Relaxed structures from a DFT study of these cases:
- rutile TiO2 with 2 In for Ti and 2 Cl for O in 8 formula units; lowest arrangement found, stress-free
- anatase TiO2 with 2 In for Ti and 2 Cl for O in 8 formula units; lowest arrangement found, stress-free
- α-PbO2-type TiO2 with 2 In for Ti and 2 Cl for O in 8 formula units; lowest arrangement found, stress-free

They can include metastable forms, forms that only their symmetry keeps from distorting, and reference structures, such as a clean host or a free molecule. Many lattices were held, and may come from another functional. Learned potentials proposed many of the starting structures, and made any amorphous part.

A crystal, started in the rutile structure (InTi3O7Cl), relaxed in PBEsol with the lattice free:
{"group": "Imma", "cell": {"a": 6.43, "b": 12.409, "c": 7.245}, "sites": [["Cl", "4e", 0, 0.25, 0.2193], ["In", "4b", 0, 0, 0.5], ["O", "4e", 0, 0.25, 0.8202], ["O", "8h", 0, 0.0092, 0.1729], ["O", "16j", 0.2025, 0.1341, 0.5331], ["Ti", "4e", 0, 0.25, 0.5691], ["Ti", "8h", 0, 0.113, 0.9726]]}

A crystal, started in the rutile structure (InTi3O7Cl), relaxed in r2SCAN+rVV10 with the lattice free:
{"group": "Imma", "cell": {"a": 6.421, "b": 12.442, "c": 7.234}, "sites": [["Cl", "4e", 0, 0.25, 0.2192], ["In", "4b", 0, 0, 0.5], ["O", "4e", 0, 0.25, 0.8192], ["O", "8h", 0, 0.0091, 0.1736], ["O", "16j", 0.2024, 0.1336, 0.5335], ["Ti", "4e", 0, 0.25, 0.5683], ["Ti", "8h", 0, 0.1129, 0.9716]]}

A crystal, started in the rutile structure (InTi3O7Cl), relaxed in LDA with the lattice free:
{"group": "Imma", "cell": {"a": 6.377, "b": 12.332, "c": 7.134}, "sites": [["Cl", "4e", 0, 0.25, 0.2202], ["In", "4b", 0, 0, 0.5], ["O", "4e", 0, 0.25, 0.822], ["O", "8h", 0, 0.0096, 0.175], ["O", "16j", 0.2027, 0.1341, 0.5332], ["Ti", "4e", 0, 0.25, 0.5683], ["Ti", "8h", 0, 0.1131, 0.9726]]}

A crystal, started in the columbite structure (InTi3O7Cl), loosely relaxed in PBEsol with the lattice free:
{"group": "P-1", "cell": {"a": 5.039, "b": 7.039, "c": 8.293, "alpha": 79.32, "beta": 89.59, "gamma": 89.17}, "sites": [["Cl", "2i", 0.4053, 0.7043, 0.9408], ["In", "2i", 0.1478, 0.1369, 0.128], ["O", "2i", 0.0507, 0.1736, 0.8761], ["O", "2i", 0.0719, 0.682, 0.4297], ["O", "2i", 0.0723, 0.416, 0.2168], ["O", "2i", 0.1178, 0.9281, 0.6685], ["O", "2i", 0.4165, 0.9097, 0.2224], ["O", "2i", 0.4202, 0.4332, 0.693], ["O", "2i", 0.4438, 0.2079, 0.4536], ["Ti", "2i", 0.2266, 0.6446, 0.23], ["Ti", "2i", 0.247, 0.6837, 0.626], ["Ti", "2i", 0.2909, 0.1678, 0.66]]}

A crystal, started in the columbite structure (InTi3O7Cl), loosely relaxed in PBEsol with the lattice free:
{"group": "P-1", "cell": {"a": 5.084, "b": 7.477, "c": 8.052, "alpha": 77.95, "beta": 88.38, "gamma": 86.17}, "sites": [["Cl", "2i", 0.4463, 0.5458, 0.8207], ["In", "2i", 0.2371, 0.0879, 0.5813], ["O", "2i", 0.0039, 0.0866, 0.8164], ["O", "2i", 0.0597, 0.5646, 0.3457], ["O", "2i", 0.0655, 0.2905, 0.0432], ["O", "2i", 0.1006, 0.8161, 0.5641], ["O", "2i", 0.4137, 0.0602, 0.3199], ["O", "2i", 0.4255, 0.8494, 0.0465], ["O", "2i", 0.4394, 0.335, 0.5566], ["Ti", "2i", 0.1555, 0.6946, 0.128], ["Ti", "2i", 0.2479, 0.5907, 0.5462], ["Ti", "2i", 0.2827, 0.0792, 0.1143]]}

A crystal, started in the columbite structure (2 Cl, 2 In, 14 O and 6 Ti atoms), loosely relaxed in PBEsol with the lattice free:
24
Lattice="0.0755 -0.1517 5.0881 4.6182 5.7144 -0.0992 -5.1612 6.1645 -0.2397" pbc="T T T"
O -1.212 5.276 0.237
O -1.752 8.298 0.19
O 3.493 4.974 0.312
Cl -1.367 2.296 0.482
Ti -0.497 7.104 0.778
Ti 0.264 0.707 1.328
Ti 2.297 3.801 1.262
Ti -2.232 4.892 1.7
O 0.699 7.852 1.801
O 1.254 2.077 1.967
O -4.035 5.434 2.015
O 1.123 4.799 2.205
O -1.588 6.455 2.391
O -1.733 9.637 2.592
O 3.609 6.229 2.785
O -1.363 3.811 2.911
In 2.081 7.584 3.285
In -2.767 7.913 3.504
Ti -0.784 10.988 3.46
Ti 0.165 4.637 3.833
O 0.708 6.351 4.377
O -4.119 6.58 4.491
Cl 0.861 9.467 4.509
O 1.276 3.491 4.701

A crystal, started in the columbite structure (InTi3O7Cl), loosely relaxed in PBEsol with the lattice free:
{"group": "P-1", "cell": {"a": 5.118, "b": 7.017, "c": 8.117, "alpha": 98.98, "beta": 90.36, "gamma": 93.99}, "sites": [["Cl", "2i", 0.0314, 0.7163, 0.5727], ["In", "2i", 0.2673, 0.6177, 0.3009], ["O", "2i", 0.0452, 0.2055, 0.0522], ["O", "2i", 0.1085, 0.9199, 0.2766], ["O", "2i", 0.1129, 0.4363, 0.8114], ["O", "2i", 0.3819, 0.9486, 0.8251], ["O", "2i", 0.4455, 0.1532, 0.5899], ["O", "2i", 0.4483, 0.6841, 0.0693], ["O", "2i", 0.4553, 0.3585, 0.2938], ["Ti", "2i", 0.1956, 0.1801, 0.8574], ["Ti", "2i", 0.2762, 0.688, 0.8732], ["Ti", "2i", 0.3762, 0.0967, 0.3564]]}

A crystal, started in the columbite structure (InTi3O7Cl), relaxed in PBEsol with the lattice free:
{"group": "P-1", "cell": {"a": 5.008, "b": 6.813, "c": 8.888, "alpha": 98.86, "beta": 92.08, "gamma": 90.17}, "sites": [["Cl", "2i", 0.3922, 0.0367, 0.7002], ["In", "2i", 0.1221, 0.1188, 0.3775], ["O", "2i", 0.0019, 0.4196, 0.2916], ["O", "2i", 0.0695, 0.0571, 0.1367], ["O", "2i", 0.0862, 0.3395, 0.9518], ["O", "2i", 0.1258, 0.8139, 0.4288], ["O", "2i", 0.382, 0.3498, 0.4729], ["O", "2i", 0.4104, 0.8186, 0.9606], ["O", "2i", 0.499, 0.538, 0.2002], ["Ti", "2i", 0.1943, 0.5779, 0.8792], ["Ti", "2i", 0.2484, 0.0975, 0.9682], ["Ti", "2i", 0.3311, 0.5863, 0.3791]]}

A crystal, started in the columbite structure (InTi3O7Cl), loosely relaxed in r2SCAN+rVV10 with the lattice free:
{"group": "P-1", "cell": {"a": 5.013, "b": 6.897, "c": 8.671, "alpha": 81.14, "beta": 87.14, "gamma": 89.58}, "sites": [["Cl", "2i", 0.107, 0.4591, 0.6948], ["In", "2i", 0.3681, 0.3803, 0.3827], ["O", "2i", 0.0196, 0.959, 0.189], ["O", "2i", 0.0875, 0.6794, 0.9577], ["O", "2i", 0.1126, 0.1492, 0.4712], ["O", "2i", 0.3796, 0.6893, 0.4259], ["O", "2i", 0.4183, 0.1627, 0.9513], ["O", "2i", 0.4279, 0.4459, 0.1394], ["O", "2i", 0.4885, 0.9197, 0.7089], ["Ti", "2i", 0.1775, 0.9154, 0.3759], ["Ti", "2i", 0.2542, 0.4027, 0.9676], ["Ti", "2i", 0.2942, 0.9245, 0.8852]]}

A crystal, started in the columbite structure (InTi3O7Cl), loosely relaxed in LDA with the lattice free:
{"group": "P-1", "cell": {"a": 4.987, "b": 6.948, "c": 8.332, "alpha": 80.85, "beta": 85.26, "gamma": 88.41}, "sites": [["Cl", "2i", 0.1045, 0.4487, 0.6911], ["In", "2i", 0.3527, 0.3785, 0.3935], ["O", "2i", 0.0416, 0.9556, 0.1683], ["O", "2i", 0.0856, 0.6763, 0.9546], ["O", "2i", 0.1093, 0.144, 0.4703], ["O", "2i", 0.3789, 0.6913, 0.4248], ["O", "2i", 0.4223, 0.1662, 0.9502], ["O", "2i", 0.4266, 0.4483, 0.1447], ["O", "2i", 0.4823, 0.9262, 0.7163], ["Ti", "2i", 0.1869, 0.9176, 0.3667], ["Ti", "2i", 0.2587, 0.4052, 0.9682], ["Ti", "2i", 0.2801, 0.9257, 0.9014]]}
